Relaxed point defects in BaYCuTe3 (Cmcm)

Each is one defect in a periodic cell, named by the atoms that it adds and removes. Nearby atoms may have rearranged, and its site needn't be the most stable one. Unless it was free, the lattice is the bulk crystal's, which may come from another functional.

Y in place of one Cu atom (Ba8Cu7Te24Y9, charge +2), loosely relaxed in r2SCAN:
48
Lattice="-6.6526 -7.465 0 4.4351 0 11.4331 -11.0876 7.465 0" pbc="T T T"
Y -13.345 0.007 0.02
Te -6.642 -2.048 0.622
Te -11.1 -2.066 0.692
Te -2.218 -2.045 0.668
Te -8.873 5.418 0.697
Te -6.627 -6.442 2.84
Ba -11.136 3.827 2.848
Ba -4.364 -3.845 2.852
Ba -8.838 -3.72 2.869
Cu -11.232 -0.618 2.876
Cu -2.057 -0.593 2.859
Cu -15.517 -0.494 2.853
Y -6.652 -0.252 2.882
Te -13.303 0.995 2.869
Te -9.154 1.086 2.86
Te -4.158 1.088 2.851
Ba -6.686 3.814 2.861
Te -11.104 -2.084 5.046
Te -2.216 -2.04 5.044
Te -8.881 5.424 5.013
Te -6.63 -2.073 5.117
Y -13.338 -0.008 5.734
Y 0.034 0.015 5.685
Y -4.275 0.039 5.83
Y -9.017 -0.005 5.859
Te -6.649 1.936 6.301
Te -4.438 -5.423 6.429
Te -11.112 2.031 6.409
Te -2.165 2.06 6.453
Ba -2.198 -3.752 8.548
Te -0.002 -1.024 8.536
Cu -6.632 0.477 8.512
Ba -8.868 3.743 8.498
Te -8.865 -1.061 8.611
Te -4.424 -1.065 8.575
Cu -11.07 0.488 8.554
Cu -2.228 0.505 8.601
Cu 2.209 0.502 8.583
Ba -4.455 3.733 8.568
Te -6.653 6.439 8.574
Ba -6.649 -3.764 8.659
Te -4.378 -5.413 10.731
Te -11.075 2.035 10.705
Te -6.709 2.034 10.653
Te -2.234 1.953 10.816
Y -4.595 0.041 11.323
Y 0.142 0.025 11.297
Y -13.265 -0.008 11.416

Cu in place of one Te atom (Ba8Cu9Te23Y8, charge +1), relaxed in r2SCAN:
48
Lattice="-6.6526 -7.465 0 4.4351 0 11.4331 -11.0876 7.465 0" pbc="T T T"
Y -8.872 0.007 0.001
Y -4.452 0.02 0.008
Te -11.09 -2.027 0.713
Te -6.646 -2.034 0.705
Te -2.219 -1.997 0.732
Te -8.893 5.489 0.724
Ba -8.836 -3.779 2.846
Ba -4.492 -3.821 2.851
Cu -15.433 -0.516 2.881
Cu -11.078 -0.492 2.865
Cu -6.659 -0.489 2.853
Cu -2.311 -0.515 2.866
Cu 0.001 0.382 2.86
Te -13.31 1.036 2.856
Te -8.873 1.026 2.856
Te -4.427 1.037 2.858
Ba -6.661 3.731 2.859
Ba -11.078 3.754 2.86
Te -11.095 -2.03 5.011
Te -6.655 -2.038 4.997
Te -2.217 -2.009 4.987
Te -8.896 5.476 5.019
Y -13.299 0.019 5.702
Y -8.87 -0.002 5.708
Y -4.449 0.002 5.718
Y -0.01 0.023 5.787
Te -4.453 -5.418 6.383
Te -11.087 2.035 6.433
Te -6.658 2.034 6.406
Te -2.196 2.041 6.365
Cu -2.183 0.525 8.544
Ba -4.441 3.74 8.545
Ba -6.652 -3.686 8.58
Ba -2.224 -3.708 8.571
Te -8.89 -1 8.577
Te -4.42 -0.997 8.572
Te 0.022 -1.013 8.577
Cu -11.116 0.527 8.61
Cu -6.656 0.505 8.569
Cu 2.233 0.535 8.559
Ba -8.87 3.717 8.58
Te -6.664 6.449 8.571
Te -6.649 2.04 10.729
Te -2.219 2.038 10.71
Te -4.421 -5.429 10.751
Te -11.113 2.047 10.788
Y -13.314 0.016 11.362
Y -8.858 0.011 11.425

Cu in place of one Te atom (Ba8Cu9Te23Y8, charge +3), relaxed in r2SCAN:
48
Lattice="-6.6526 -7.465 0 4.4351 0 11.4331 -11.0876 7.465 0" pbc="T T T"
Y -4.505 0.118 0.029
Te -11.156 -2.014 0.683
Te -6.618 -2.03 0.674
Te -2.168 -1.918 0.699
Te -9.229 5.662 1.016
Cu -0.263 -1.077 2.549
Cu -2.691 -0.458 2.703
Ba -4.377 -3.683 2.814
Cu -6.563 -0.551 2.847
Te -8.79 0.881 2.849
Ba -8.909 -3.579 2.851
Cu -11.097 -0.527 2.859
Te -13.39 0.973 2.873
Te -4.531 1.194 2.855
Ba -6.711 3.795 2.864
Ba -11.008 3.312 3.061
Cu -15.401 -0.609 3.194
Te -1.946 -1.812 4.719
Te -11.091 -2.051 5.019
Te -6.559 -2.055 5.004
Te -8.851 5.374 5.22
Y -13.26 0.001 5.715
Y -8.849 -0.045 5.736
Y -4.403 0.055 5.68
Y 0.149 0.042 5.927
Te -2.103 2.046 6.307
Te -4.367 -5.354 6.37
Te -6.656 2.002 6.398
Te -11.065 2.02 6.475
Ba -4.425 3.691 8.431
Te -4.388 -0.976 8.51
Cu -2.171 0.569 8.528
Te -6.625 6.444 8.545
Ba -6.661 -3.631 8.552
Ba -2.174 -3.649 8.596
Te -8.914 -1.007 8.621
Te 0.051 -0.962 8.644
Cu -6.662 0.506 8.585
Cu 2.276 0.587 8.552
Ba -8.848 3.722 8.591
Cu -11.095 0.529 8.67
Te -4.461 -5.325 10.723
Te -6.646 2.057 10.743
Te -2.272 2.098 10.693
Te -11.107 2.1 10.817
Y -2.295 -7.317 11.167
Y -4.445 -0.004 11.383
Y -8.856 0.051 11.421

Cu in place of one Te atom (Ba8Cu9Te23Y8, charge -1), loosely relaxed in r2SCAN:
48
Lattice="-6.6526 -7.465 0 4.4351 0 11.4331 -11.0876 7.465 0" pbc="T T T"
Y -13.259 -0.013 0.034
Y 0.045 0.043 0.292
Te -11.046 -2.059 0.717
Te -6.651 -2.092 0.693
Te -8.816 5.427 0.713
Te -2.234 -1.988 0.809
Ba -4.511 -4.001 2.837
Ba -8.88 -3.926 2.849
Cu -6.786 -0.56 2.835
Te -8.889 1.031 2.848
Te -4.618 1.018 2.803
Cu -11.081 -0.533 2.878
Cu -15.817 -0.334 2.874
Cu -2.296 -0.215 2.865
Cu -0.154 0.831 2.869
Te -13.248 0.957 2.909
Ba -11.067 3.761 2.86
Ba -6.671 3.784 2.885
Te -2.236 -1.997 4.888
Te -11.048 -2.058 5.041
Te -6.654 -2.084 4.982
Te -8.823 5.428 5.049
Y 0.026 0.038 5.45
Y -8.826 -0.015 5.702
Y -4.422 -0.005 5.654
Y -13.265 -0.041 5.798
Te -4.411 -5.421 6.361
Te -11.047 2.026 6.445
Te -6.626 2.035 6.417
Te -2.205 2.026 6.388
Te 0 -0.972 8.439
Te -4.428 -1.029 8.543
Cu 2.217 0.517 8.535
Ba -6.628 -3.758 8.553
Ba -2.195 -3.72 8.57
Te -8.846 -1.015 8.586
Cu -11.065 0.509 8.616
Cu -6.647 0.497 8.561
Cu -2.232 0.503 8.559
Ba -8.844 3.801 8.568
Ba -4.429 3.77 8.578
Te -6.635 6.511 8.728
Te -4.398 -5.454 10.725
Te -6.623 2.024 10.721
Te -2.201 2.021 10.712
Te -11.051 2.051 10.79
Y -4.403 -0.026 11.426
Y 0.017 -0.035 11.376

Cu in place of one Te atom (Ba8Cu9Te23Y8, charge -3), loosely relaxed in r2SCAN:
48
Lattice="-6.6526 -7.465 0 4.4351 0 11.4331 -11.0876 7.465 0" pbc="T T T"
Y -8.863 -0.052 -0.001
Y -13.295 -0.009 0.065
Y 0 0.093 0.44
Te -11.071 -2.058 0.738
Te -6.677 -2.082 0.67
Te -2.268 -2.026 0.704
Te -8.83 5.435 0.745
Ba -8.835 -3.997 2.834
Ba -4.466 -3.957 2.819
Cu -6.73 -0.538 2.829
Te -4.544 0.965 2.781
Cu -6.65 -6.403 2.867
Cu -11.046 -0.519 2.886
Cu -15.72 -0.264 2.878
Cu -2.021 -0.253 2.85
Te -13.212 0.988 2.928
Te -8.884 1.037 2.86
Ba -11.099 3.83 2.875
Ba -6.659 3.751 2.892
Te -11.073 -2.057 5.048
Te -6.68 -2.072 4.978
Te -2.287 -2.02 4.952
Te -8.829 5.454 5.028
Y -0.024 0.094 5.308
Y -4.467 -0.04 5.634
Y -8.847 -0.046 5.718
Y -13.281 -0.044 5.82
Te -4.407 -5.426 6.401
Te -6.668 2.028 6.42
Te -2.261 2.023 6.385
Te -11.041 2.029 6.451
Te -0.024 -0.973 8.384
Ba -6.662 -3.813 8.539
Te -4.458 -1.057 8.542
Cu 2.211 0.487 8.549
Ba -2.199 -3.744 8.587
Te -8.835 -1.057 8.602
Cu -11.014 0.491 8.587
Cu -6.651 0.485 8.559
Cu -2.254 0.478 8.554
Ba -8.875 3.839 8.622
Ba -4.452 3.759 8.567
Te -6.622 6.527 8.765
Te -4.461 -5.46 10.727
Te -6.64 2.017 10.718
Te -2.246 2.012 10.692
Te -11.051 2.023 10.764
Y -0.024 -0.083 11.337

Cu in place of one Te atom (Ba8Cu9Te23Y8, charge +2, atomic moments summing to 0.5 μB), loosely relaxed in r2SCAN:
48
Lattice="-6.6526 -7.465 0 4.4351 0 11.4331 -11.0876 7.465 0" pbc="T T T"
Y -4.441 0.066 0.035
Te -11.111 -2.011 0.686
Te -6.609 -2.021 0.694
Te -2.084 -1.888 0.849
Te -8.99 5.554 0.803
Cu -0.151 -0.664 2.64
Ba -8.881 -3.674 2.842
Te -13.365 0.998 2.847
Ba -6.684 3.767 2.842
Ba -4.447 -3.745 2.858
Cu -11.091 -0.499 2.852
Cu -6.644 -0.515 2.855
Te -8.842 0.974 2.851
Te -4.492 1.111 2.877
Ba -11.062 3.533 2.943
Cu -15.475 -0.543 2.993
Cu -2.565 -0.522 2.976
Te -11.104 -2.026 5.009
Te -6.636 -2.048 5.004
Te -2.158 -2.004 5.009
Te -8.893 5.427 5.079
Y -13.298 0.02 5.698
Y -8.864 -0.011 5.716
Y -4.44 0.009 5.727
Y 0.043 0.014 5.806
Te -2.152 2.021 6.33
Te -4.439 -5.411 6.365
Te -11.084 2.029 6.422
Te -6.657 2.019 6.399
Cu -2.173 0.539 8.541
Ba -8.843 3.72 8.54
Ba -4.431 3.705 8.497
Te -6.636 6.451 8.55
Ba -6.648 -3.674 8.562
Ba -2.212 -3.675 8.559
Te -8.897 -1.007 8.579
Te -4.41 -0.988 8.566
Te 0.048 -0.989 8.608
Cu -11.089 0.541 8.611
Cu -6.662 0.506 8.576
Cu 2.258 0.553 8.56
Te -4.418 -5.39 10.747
Te -6.645 2.059 10.728
Te -2.216 2.061 10.709
Te -11.067 2.115 10.766
Y -2.184 -7.343 11.245
Y -8.852 0.032 11.399
Y -4.431 0.017 11.413

Cu in place of one Te atom (Ba8Cu9Te23Y8, charge -2, atomic moments summing to 0.4 μB), loosely relaxed in r2SCAN:
48
Lattice="-6.6526 -7.465 0 4.4351 0 11.4331 -11.0876 7.465 0" pbc="T T T"
Y -13.297 -0.001 0.063
Y 0.001 0.083 0.4
Te -11.073 -2.057 0.728
Te -6.673 -2.069 0.66
Te -2.262 -2.026 0.717
Te -8.828 5.443 0.743
Ba -8.822 -3.999 2.837
Ba -4.484 -3.96 2.825
Cu -6.727 -0.544 2.83
Te -4.548 0.976 2.783
Cu -6.662 -6.468 2.864
Cu -11.049 -0.533 2.887
Cu -15.7 -0.259 2.875
Cu -2.064 -0.247 2.859
Te -13.215 0.984 2.931
Te -8.883 1.027 2.855
Ba -6.66 3.743 2.894
Ba -11.103 3.808 2.868
Te -6.685 -2.061 4.992
Te -2.273 -2.023 4.956
Te -8.835 5.451 5.031
Te -11.073 -2.053 5.062
Y -0.019 0.08 5.337
Y -4.451 -0.034 5.634
Y -8.851 -0.034 5.719
Y -13.29 -0.037 5.82
Te -4.415 -5.434 6.39
Te -11.042 2.022 6.442
Te -6.659 2.02 6.413
Te -2.257 2.022 6.376
Te -0.022 -0.972 8.394
Ba -6.649 -3.799 8.537
Te -4.455 -1.051 8.538
Ba -2.211 -3.741 8.577
Te -8.839 -1.042 8.605
Cu -11.025 0.499 8.592
Cu -6.648 0.491 8.565
Cu -2.256 0.486 8.552
Cu 2.214 0.496 8.552
Ba -8.861 3.835 8.611
Ba -4.456 3.769 8.569
Te -6.627 6.517 8.755
Te -4.451 -5.455 10.733
Te -6.638 2.017 10.729
Te -2.238 2.003 10.701
Te -11.057 2.037 10.766
Y -0.004 -0.07 11.342
Y -4.433 -0.044 11.424

Cu in place of one Ba atom (Ba7Cu9Te24Y8, charge -1), relaxed in r2SCAN:
48
Lattice="-6.6526 -7.465 0 4.4351 0 11.4331 -11.0876 7.465 0" pbc="T T T"
Y -6.636 -7.44 0.011
Y -8.927 0.001 0.07
Y -4.401 -0.025 0.107
Y -13.299 0.093 0.076
Te -6.68 -2.04 0.721
Te -11.129 -2.024 0.761
Te -2.174 -2.033 0.756
Te -8.859 5.478 0.762
Te -6.669 -6.464 2.874
Ba -8.998 -3.789 2.894
Ba -4.442 -3.763 2.877
Cu -6.668 -0.574 2.907
Cu -15.463 -0.475 2.94
Cu -11.027 -0.483 2.942
Cu -2.381 -0.483 2.897
Te -8.817 0.994 2.911
Te -4.548 1.035 2.897
Te -13.267 1.065 2.919
Ba -10.927 3.691 2.933
Te -2.209 -2.058 5.032
Te -11.123 -2.063 5.062
Te -6.666 -2.101 5.058
Te -8.845 5.426 5.059
Y -13.29 -0.069 5.719
Y -8.9 -0.074 5.734
Y -4.452 -0.037 5.717
Y 0.035 -0.039 5.736
Te -4.4 -5.458 6.439
Te -2.218 2.02 6.365
Te -6.686 1.935 6.477
Te -11.074 1.985 6.468
Ba -6.62 -3.758 8.507
Cu -2.223 0.521 8.487
Ba -4.467 3.7 8.467
Ba -8.876 3.76 8.543
Ba -2.202 -3.72 8.577
Te -4.419 -1.024 8.617
Te -0.009 -0.99 8.634
Cu -11.045 0.475 8.639
Cu -6.65 0.478 8.648
Cu 2.231 0.497 8.61
Te -6.637 6.441 8.61
Te -8.861 -1.086 8.688
Te -2.221 2.005 10.698
Te -11.079 2.073 10.75
Te -4.438 -5.427 10.758
Te -6.636 2.077 10.763
Cu -8.895 -2.954 11.257

Cu in place of one Y atom (Ba8Cu9Te24Y7, charge -2), loosely relaxed in r2SCAN:
48
Lattice="-6.6526 -7.465 0 4.4351 0 11.4331 -11.0876 7.465 0" pbc="T T T"
Y -13.348 0.02 0.031
Te -6.671 -2.053 0.678
Te -2.331 -2.085 0.654
Te -11.035 -2.02 0.715
Te -8.721 5.384 0.708
Cu -1.492 0.317 0.81
Te -6.575 -6.533 2.724
Ba -11.036 3.845 2.691
Ba -8.82 -3.831 2.823
Ba -4.431 -3.833 2.789
Cu -15.389 -0.534 2.823
Cu -6.689 -0.52 2.83
Te -8.847 1.048 2.849
Te -4.469 0.988 2.827
Cu -11.021 -0.513 2.875
Te -13.211 1.027 2.914
Ba -6.614 3.75 2.866
Cu -2.312 -0.559 2.961
Te -2.201 -2.079 5.012
Te -11.021 -2.044 5.033
Te -6.639 -2.049 4.982
Te -8.843 5.443 5.016
Y 0.019 0.017 5.608
Y -8.833 0.017 5.714
Y -4.408 -0.032 5.696
Y -13.256 -0.041 5.833
Te -4.422 -5.431 6.36
Te -11.02 2.046 6.373
Te -6.582 2.027 6.411
Te -2.217 2.017 6.373
Ba -6.66 -3.735 8.515
Te -0.016 -1.046 8.481
Cu -2.205 0.476 8.524
Cu 2.193 0.491 8.501
Te -4.378 -1.094 8.551
Te -8.79 -0.995 8.568
Cu -6.536 0.484 8.553
Cu -10.996 0.553 8.559
Ba -8.788 3.832 8.564
Ba -4.444 3.888 8.615
Ba -2.136 -3.903 8.686
Te -6.61 6.593 8.711
Te -4.552 -5.402 10.656
Te -6.59 2.017 10.705
Te -2.222 2.014 10.659
Te -10.908 2.101 10.698
Y -0.014 -0.033 11.346
Y -4.422 -0.003 11.412

Cu in place of one Y atom (Ba8Cu9Te24Y7, charge -1, atomic moments summing to 0.7 μB), loosely relaxed in r2SCAN:
48
Lattice="-6.6526 -7.465 0 4.4351 0 11.4331 -11.0876 7.465 0" pbc="T T T"
Y -13.311 0.003 0.032
Te -2.336 -2.099 0.641
Te -6.677 -2.063 0.681
Te -11.031 -2.044 0.71
Te -8.722 5.394 0.698
Cu -1.497 0.299 0.799
Te -6.578 -6.558 2.703
Ba -11.041 3.848 2.692
Ba -8.831 -3.83 2.838
Ba -4.43 -3.831 2.807
Cu -15.388 -0.538 2.817
Cu -6.69 -0.534 2.835
Te -8.848 1.039 2.839
Te -4.474 0.98 2.834
Cu -11.017 -0.521 2.856
Te -13.207 1.018 2.903
Ba -6.607 3.744 2.862
Cu -2.329 -0.582 2.95
Te -6.64 -2.055 4.988
Te -2.197 -2.073 5.02
Te -11.026 -2.038 5.028
Te -8.836 5.443 5.017
Y 0.016 0.023 5.607
Y -8.827 0.016 5.703
Y -4.411 -0.032 5.699
Y -13.257 -0.034 5.817
Te -4.419 -5.431 6.359
Te -6.582 2.029 6.41
Te -2.218 2.021 6.38
Te -11.012 2.057 6.375
Ba -6.651 -3.732 8.51
Te -0.008 -1.023 8.496
Cu -2.21 0.485 8.538
Cu 2.206 0.505 8.516
Te -4.38 -1.084 8.553
Te -8.79 -0.99 8.563
Cu -6.544 0.495 8.555
Cu -10.98 0.571 8.559
Ba -8.766 3.838 8.562
Ba -4.444 3.87 8.6
Ba -2.156 -3.886 8.676
Te -6.594 6.627 8.725
Te -4.555 -5.403 10.672
Te -6.595 2.027 10.705
Te -2.235 2.024 10.668
Te -10.915 2.089 10.709
Y -4.427 -0.01 11.412
Y -0.041 -0.032 11.362

One interstitial Cu atom (Ba16Cu17Te48Y16, charge +1), relaxed in r2SCAN:
97
Lattice="8.8701 0 -11.4331 -8.8701 0 -11.4331 0 14.93 0" pbc="T T T"
Te -0.02 5.398 -22.177
Cu 0.007 7.007 -20.066
Te 0.011 0.975 -19.982
Cu -2.223 14.416 -19.974
Cu 2.217 14.382 -19.938
Ba -0.05 11.235 -19.833
Te 0.019 5.462 -17.921
Te -2.25 12.927 -17.785
Te 2.214 12.91 -17.762
Y -2.217 7.449 -17.195
Y 2.216 7.496 -17.21
Y -4.452 0.03 -17.109
Y -0.007 0.026 -17.094
Y 4.439 0.026 -17.093
Te -4.431 9.471 -16.486
Te -0.003 9.497 -16.485
Te 4.439 9.498 -16.484
Te -2.218 2.053 -16.409
Te 2.218 2.057 -16.413
Te 2.216 6.457 -14.361
Cu -6.652 0.49 -14.27
Cu -2.213 0.496 -14.266
Cu 2.216 0.502 -14.266
Cu 6.648 0.493 -14.266
Te -2.24 6.458 -14.317
Cu -4.486 7.94 -14.326
Cu -0.008 7.961 -14.327
Cu 4.441 7.961 -14.327
Ba -2.22 11.22 -14.336
Ba 2.219 11.203 -14.299
Te -4.436 13.903 -14.264
Te 0.001 13.905 -14.256
Te 4.431 13.905 -14.258
Ba -4.429 3.717 -14.24
Ba -0.001 3.755 -14.247
Ba 4.435 3.756 -14.249
Te -4.465 9.491 -12.174
Te -0.019 9.489 -12.172
Te 4.455 9.488 -12.172
Te -6.651 1.972 -12.083
Te -2.211 2.011 -12.096
Te 2.218 2.021 -12.102
Te 6.648 2.011 -12.097
Y -6.654 7.307 -11.524
Y 2.216 7.462 -11.49
Y -2.203 7.441 -11.445
Y 6.634 7.441 -11.445
Y -4.396 14.899 -11.41
Y 0.006 14.908 -11.394
Y 4.426 14.906 -11.396
Y 8.827 14.899 -11.409
Cu -6.653 10.221 -10.908
Te -0.005 5.424 -10.759
Te 4.432 5.424 -10.761
Te -4.423 5.397 -10.744
Te -6.657 12.827 -10.685
Te -2.218 12.862 -10.689
Te 2.215 12.875 -10.7
Te 6.648 12.863 -10.689
Te -6.653 8.557 -8.715
Ba -6.655 3.673 -8.583
Ba -2.219 3.685 -8.579
Ba 2.215 3.708 -8.601
Ba 6.651 3.685 -8.58
Cu -4.443 7.008 -8.634
Cu -0.011 6.964 -8.607
Cu 4.443 6.964 -8.609
Te -2.221 8.501 -8.612
Te 2.217 8.479 -8.634
Te 6.655 8.501 -8.612
Cu 2.216 14.424 -8.551
Te -4.448 0.974 -8.549
Te 0 1.011 -8.544
Te 4.432 1.01 -8.545
Ba 0.015 11.189 -8.536
Ba 4.417 11.188 -8.537
Cu -2.213 14.415 -8.541
Ba -4.389 11.235 -8.4
Te -0.012 5.424 -6.461
Te 4.44 5.422 -6.464
Te -4.461 5.462 -6.489
Te -2.191 12.928 -6.351
Te 2.214 12.913 -6.383
Y 2.217 7.448 -5.796
Y -2.224 7.451 -5.761
Y 0.015 0.03 -5.676
Te -0.002 9.471 -5.052
Te -2.216 2.052 -4.976
Te 2.218 2.058 -4.97
Ba 2.219 11.22 -3.006
Te 2.217 6.392 -2.943
Te -2.197 6.458 -2.885
Cu 0.05 7.94 -2.894
Ba -2.222 11.22 -2.901
Ba -0.007 3.717 -2.808
Te 0 13.903 -2.83
Te 0.032 9.491 -0.742
